Relaxed crystal structures

BaPb2(SO4)3 (P1), relaxed in r2SCAN:
{"group": "P1", "cell": {"a": 8.61, "b": 8.876, "c": 12.963, "alpha": 94.92, "beta": 90.08, "gamma": 90.15}, "sites": [["Ba", "1a", -0.0003, 0.0025, -0.0008], ["Ba", "1a", -0.0059, 0.6769, 0.3362], ["Ba", "1a", 0.495, 0.4454, 0.7224], ["Ba", "1a", 1.0005, 0.3276, 0.6652], ["Pb", "1a", 0.1185, 0.5155, 0.0078], ["Pb", "1a", 0.1299, 0.8289, 0.6691], ["Pb", "1a", 0.1351, 0.1664, 0.332], ["Pb", "1a", 0.5046, 0.1156, 0.0603], ["Pb", "1a", 0.5029, 0.7834, 0.3873], ["Pb", "1a", 0.6296, 0.286, 0.3936], ["Pb", "1a", 0.6204, 0.6071, 0.0566], ["Pb", "1a", 0.6257, 0.9549, 0.7237], ["S", "1a", 0.2603, 0.186, 0.8415], ["S", "1a", 0.2615, 0.514, 0.5074], ["S", "1a", 0.2583, 0.8496, 0.1724], ["S", "1a", 0.3813, 0.7725, 0.8845], ["S", "1a", 0.3774, 0.439, 0.219], ["S", "1a", 0.3941, 0.1022, 0.5513], ["S", "1a", 0.7466, 0.9345, 0.2177], ["S", "1a", 0.7512, 0.269, 0.8882], ["S", "1a", 0.7525, 0.6063, 0.5471], ["S", "1a", 0.8938, 0.0125, 0.5045], ["S", "1a", 0.8824, 0.3516, 0.1776], ["S", "1a", 0.8809, 0.6847, 0.839], ["O", "1a", 0.0112, 0.2556, 0.1355], ["O", "1a", 0.0427, 0.9422, 0.4681], ["O", "1a", 0.0089, 0.5967, 0.7877], ["O", "1a", 0.1354, 0.087, 0.794], ["O", "1a", 0.1394, 0.4144, 0.4578], ["O", "1a", 0.1238, 0.7611, 0.1273], ["O", "1a", 0.2241, 0.8184, 0.9158], ["O", "1a", 0.2215, 0.4996, 0.238], ["O", "1a", 0.2623, 0.1887, 0.5953], ["O", "1a", 0.2275, 0.54, 0.6205], ["O", "1a", 0.2283, 0.3449, 0.8195], ["O", "1a", 0.2559, 0.663, 0.4632], ["O", "1a", 0.2455, 0.0074, 0.1422], ["O", "1a", 0.2571, 0.1776, 0.9555], ["O", "1a", 0.2477, 0.856, 0.2874], ["O", "1a", 0.3901, 0.0957, 0.4357], ["O", "1a", 0.3916, 0.9447, 0.5838], ["O", "1a", 0.389, 0.2841, 0.2557], ["O", "1a", 0.4114, 0.6179, 0.9178], ["O", "1a", 0.3935, 0.7643, 0.7689], ["O", "1a", 0.4085, 0.4271, 0.1048], ["O", "1a", 0.4174, 0.4478, 0.4952], ["O", "1a", 0.4146, 0.1432, 0.8001], ["O", "1a", 0.4069, 0.7842, 0.1374], ["O", "1a", 0.5023, 0.8777, 0.9285], ["O", "1a", 0.5002, 0.5342, 0.2718], ["O", "1a", 0.5445, 0.1725, 0.5864], ["O", "1a", 0.6267, 0.0349, 0.268], ["O", "1a", 0.6269, 0.3705, 0.9313], ["O", "1a", 0.6351, 0.704, 0.6019], ["O", "1a", 0.7291, 0.294, 0.1447], ["O", "1a", 0.7192, 0.777, 0.2463], ["O", "1a", 0.7289, 0.9332, 0.1032], ["O", "1a", 0.7603, 0.9275, 0.4613], ["O", "1a", 0.7245, 0.1152, 0.9231], ["O", "1a", 0.7174, 0.5934, 0.4336], ["O", "1a", 0.7282, 0.6221, 0.8117], ["O", "1a", 0.7395, 0.2562, 0.7732], ["O", "1a", 0.7411, 0.4513, 0.5823], ["O", "1a", 0.8931, 0.3639, 0.293], ["O", "1a", 0.8926, 0.0199, 0.6203], ["O", "1a", 0.8923, 0.171, 0.4731], ["O", "1a", 0.903, 0.5072, 0.1418], ["O", "1a", 0.9033, 0.6881, 0.9543], ["O", "1a", 0.8925, 0.8435, 0.8091], ["O", "1a", 0.9057, 0.9808, 0.2479], ["O", "1a", 0.9075, 0.3219, 0.92], ["O", "1a", 0.9122, 0.664, 0.5628]]}

K2Pb2Ge2O7 (P-3), relaxed in r2SCAN:
{"group": "P-3", "cell": {"a": 5.786, "c": 7.911}, "sites": [["K", "2d", "1/3", "2/3", 0.4241], ["Pb", "2d", "1/3", "2/3", 0.8816], ["Ge", "2c", 0, 0, 0.2255], ["O", "1a", 0, 0, 0], ["O", "6g", 0.1156, 0.3274, 0.708]]}

PbBiVO5 (P-1), relaxed in r2SCAN:
{"group": "P-1", "cell": {"a": 5.877, "b": 7.129, "c": 7.181, "alpha": 105.46, "beta": 111.28, "gamma": 99.47}, "sites": [["Pb", "2i", 0.1669, 0.1127, 0.3206], ["Bi", "2i", 0.4087, 0.7442, 0.9654], ["V", "2i", 0.1766, 0.6543, 0.3661], ["O", "2i", 0.0423, 0.4007, 0.2025], ["O", "2i", 0.0551, 0.2327, 0.6383], ["O", "2i", 0.2588, -0.0057, 0.9587], ["O", "2i", 0.3652, 0.6764, 0.622], ["O", "2i", 0.3717, 0.792, 0.2889]]}

PbWO4 (P21/c), relaxed in r2SCAN:
{"group": "P2_1/c", "cell": {"a": 5.628, "b": 4.973, "c": 13.663, "beta": 107.93}, "sites": [["Pb", "4e", 0.1742, 0.1951, 0.1507], ["W", "4e", 0.3835, 0.2486, 0.4229], ["O", "4e", 0.0889, 0.1135, 0.353], ["O", "4e", 0.2722, 0.5416, 0.4829], ["O", "4e", 0.396, 0.0566, 0.5621], ["O", "4e", 0.4556, 0.1083, 0.814]]}

Pb2B2O5 (P1), relaxed in r2SCAN:
{"group": "P1", "cell": {"a": 6.999, "b": 7.243, "c": 7.843, "alpha": 76.39, "beta": 76.63, "gamma": 73.66}, "sites": [["Pb", "1a", 0, 0, 0], ["Pb", "1a", 0.0168, 0.0841, 0.4871], ["Pb", "1a", 0.1926, 0.5564, 0.328], ["Pb", "1a", 0.566, 0.9541, 0.8559], ["Pb", "1a", 0.6642, 0.4707, 0.6621], ["Pb", "1a", 0.7514, 0.4872, 0.1711], ["B", "1a", 0.0431, 0.6396, 0.7983], ["B", "1a", 0.1895, 0.3099, 0.6991], ["B", "1a", 0.2023, 0.3453, 0.0069], ["B", "1a", 0.4906, 0.8596, 0.3942], ["B", "1a", 0.5234, 0.1634, 0.1583], ["B", "1a", 0.53, 0.1572, 0.4825], ["O", "1a", 0.0334, 0.2586, 0.0983], ["O", "1a", 0.0455, 0.1889, 0.7305], ["O", "1a", 0.0782, 0.5215, 0.6735], ["O", "1a", 0.117, 0.562, 0.9557], ["O", "1a", 0.305, 0.266, 0.8427], ["O", "1a", 0.3255, 0.2877, 0.5236], ["O", "1a", 0.3445, 0.3235, 0.1262], ["O", "1a", 0.4699, 0.9702, 0.2272], ["O", "1a", 0.4866, 0.6675, 0.4335], ["O", "1a", 0.5153, 0.9504, 0.5223], ["O", "1a", 0.614, 0.2102, 0.2933], ["O", "1a", 0.6627, 0.1712, 0.5965], ["O", "1a", 0.6709, 0.1463, 0.9938], ["O", "1a", 0.9023, 0.4318, 0.407], ["O", "1a", 0.9314, 0.8271, 0.7695]]}

BaPbGeO4 (P212121), relaxed in r2SCAN:
{"group": "P2_12_12_1", "cell": {"a": 6.23, "b": 7.69, "c": 10.209}, "sites": [["Ba", "4a", 0.0222, 0.2503, 0.2142], ["Pb", "4a", 0.0688, 0.4508, 0.5909], ["Ge", "4a", 0.0198, 0.958, 0.5902], ["O", "4a", 0.0636, 0.5496, 0.0603], ["O", "4a", 0.0885, 0.7388, 0.5553], ["O", "4a", 0.2, 0.4829, 0.801], ["O", "4a", 0.2434, 0.0482, 0.6662]]}

PbAs2O6 (P-31m), relaxed in r2SCAN:
{"group": "P-31m", "cell": {"a": 4.889, "c": 5.528}, "sites": [["Pb", "1a", 0, 0, 0], ["As", "2d", "1/3", "2/3", 0.5], ["O", "6k", 0.3841, 0, 0.3127]]}
